Relaxed surfaces of Y2Hf2N3 (C2/m)

Miller indices refer to the conventional cell with roughly a = 11.5 Å, b = 3.4 Å, c = 5.7 Å, beta = 106.0°. A slab's termination, or an adsorbate's site, needn't be the most stable one. Unless it was free, the lattice is the bulk crystal's, which may come from another functional.

A (31-1) slab (6 Hf, 9 N and 6 Y atoms), relaxed in r2SCAN:
21
Lattice="6.6272 0 0 2.6888 6.5542 0 0 0 20.5431" pbc="T T F"
N 0.012 0.011 7.824
Hf 1.252 1.809 7.771
N 6.39 3.287 7.832
Y 4.706 1.564 7.863
N 2.838 3.306 7.867
Y 4.594 4.966 7.871
Hf 7.994 4.845 8.102
Hf 6.25 3.286 10.169
Y 0.235 0.07 10.262
N 4.914 1.569 10.272
Y 2.966 3.068 10.281
N 4.647 4.849 10.269
N 7.87 4.843 10.274
Hf 6.267 6.406 10.374
Hf 4.523 4.847 12.441
Y 5.122 1.574 12.681
N 3.188 3.127 12.719
Y 7.923 4.726 12.672
N 3.052 6.386 12.676
N 6.127 6.405 12.711
Hf 1.949 1.329 12.772

A (31-1) slab with H added as an adsorbate (1 H, 6 Hf, 9 N and 6 Y atoms), relaxed in r2SCAN with the first 13 atoms held:
22
Lattice="6.6272 0 0 2.6888 6.5542 0 0 0 20.5431" pbc="T T F"
Hf 1.252 1.809 6.521
N 0.012 0.011 6.574
Y 4.706 1.564 6.613
N 2.838 3.306 6.617
N 6.39 3.287 6.582
Y 4.594 4.966 6.621
Hf 7.994 4.845 6.852
Hf 6.25 3.286 8.919
Y 0.235 0.07 9.012
N 4.914 1.569 9.022
Y 2.966 3.068 9.031
N 4.647 4.849 9.019
N 7.87 4.843 9.024
Hf 6.281 6.409 9.128
Hf 4.513 4.869 11.168
N 3.047 6.378 11.405
Y 5.201 1.591 11.475
N 3.228 3.133 11.477
Y 7.904 4.644 11.45
N 6.131 6.388 11.455
Hf 1.948 1.352 11.554
H 7.162 2.532 12.55

A (31-1) slab (10 Hf, 15 N and 10 Y atoms), relaxed in r2SCAN:
35
Lattice="6.6272 0 0 2.6888 6.5542 0 0 0 25.4245" pbc="T T F"
N 0.017 0.008 7.846
Y 4.69 1.564 7.85
Hf 1.254 1.798 7.801
N 6.387 3.28 7.849
N 2.837 3.303 7.863
Y 4.595 4.984 7.873
Hf 8.005 4.847 8.078
Hf 6.248 3.277 10.129
N 4.889 1.575 10.226
N 7.855 4.849 10.226
Y 0.23 0.054 10.307
Y 2.985 3.095 10.293
N 4.654 4.859 10.269
Hf 6.271 6.389 10.414
Hf 4.545 4.866 12.513
Y 5.128 1.59 12.732
N 3.201 3.138 12.712
Y 7.901 4.686 12.693
N 6.133 6.419 12.669
N 2.957 6.411 12.756
Hf 1.857 1.41 12.911
Hf 2.819 6.441 15.011
Y 3.416 3.181 15.132
Y 6.171 6.222 15.117
N 1.747 1.417 15.155
N 5.173 1.427 15.198
N 8.14 4.701 15.199
Hf 6.78 2.999 15.296
Hf 5.024 1.429 17.346
Y 1.807 1.292 17.552
N 3.564 2.973 17.562
N 6.642 2.996 17.576
Hf 5.147 4.478 17.624
Y 8.339 4.712 17.575
N 6.385 6.268 17.579

A (001) slab (6 Hf, 9 N and 6 Y atoms), relaxed in r2SCAN:
21
Lattice="3.3696 0 0 1.6848 5.7378 0 0 0 30.0826" pbc="T T F"
Hf 3.37 2.599 7.76
N 1.685 3.866 8.129
Y 3.37 5.621 8.716
N 3.37 1.545 9.511
Y 1.685 3.135 10.463
N 3.37 4.862 10.975
Hf 3.37 0.473 11.469
Hf 3.37 4.221 13.139
N 1.685 5.594 13.608
Y 1.685 1.561 14.205
N 3.37 3.161 15.041
Y 1.685 4.762 15.877
N 1.685 0.728 16.475
Hf 3.37 2.102 16.944
Hf 1.685 0.112 18.614
N 3.37 1.46 19.108
Y 1.685 3.188 19.62
N 3.37 4.778 20.571
Y 3.37 0.701 21.367
N 1.685 2.456 21.954
Hf 3.37 3.724 22.323

A (201) slab (8 Hf, 12 N and 8 Y atoms), relaxed in r2SCAN:
28
Lattice="3.3696 0 0 1.6848 9.1448 0 0 0 28.1721" pbc="T T F"
Hf 3.37 0.188 7.768
N 3.37 8.056 8.037
Y 1.685 6.3 8.718
N 3.37 4.618 9.014
Y 1.685 2.897 9.135
N 3.37 1.056 9.675
Hf 3.37 8.803 10.227
Hf 3.37 4.851 11.117
N 1.685 3.458 11.505
Y 3.37 1.747 12.044
N 3.37 9.11 12.36
Y 1.685 7.312 12.65
N 3.37 5.584 13.234
Hf 1.685 4.198 13.658
Hf 1.685 0.277 14.514
N 1.685 8.035 14.938
Y 3.37 6.308 15.523
N 1.685 4.51 15.812
Y 3.37 2.728 16.128
N 1.685 1.016 16.667
Hf 1.685 8.769 17.056
Hf 1.685 4.817 17.945
N 3.37 3.419 18.498
Y 1.685 1.578 19.037
N 1.685 9.002 19.158
Y 3.37 7.319 19.454
N 1.685 5.563 20.135
Hf 3.37 4.286 20.404

A (20-1) slab (6 Hf, 9 N and 6 Y atoms), relaxed in r2SCAN:
21
Lattice="3.3696 0 0 1.6848 6.8811 0 0 0 27.9956" pbc="T T F"
Y 3.37 6.609 7.845
N 3.37 4.417 8.654
Hf 3.37 2.285 9.064
N 3.37 0.04 9.445
Hf 1.685 4.77 9.845
N 1.685 2.661 10.485
Y 1.685 0.415 11.192
Y 3.37 3.14 12.288
N 3.37 0.862 12.964
Hf 1.685 5.635 13.657
N 1.685 3.466 13.998
Hf 1.685 1.298 14.338
N 3.37 6.071 15.032
Y 3.37 3.793 15.708
Y 1.685 6.518 16.804
N 1.685 4.272 17.511
Hf 1.685 2.162 18.151
N 1.685 0.012 18.551
Hf 3.37 4.647 18.932
N 3.37 2.516 19.342
Y 3.37 0.324 20.151
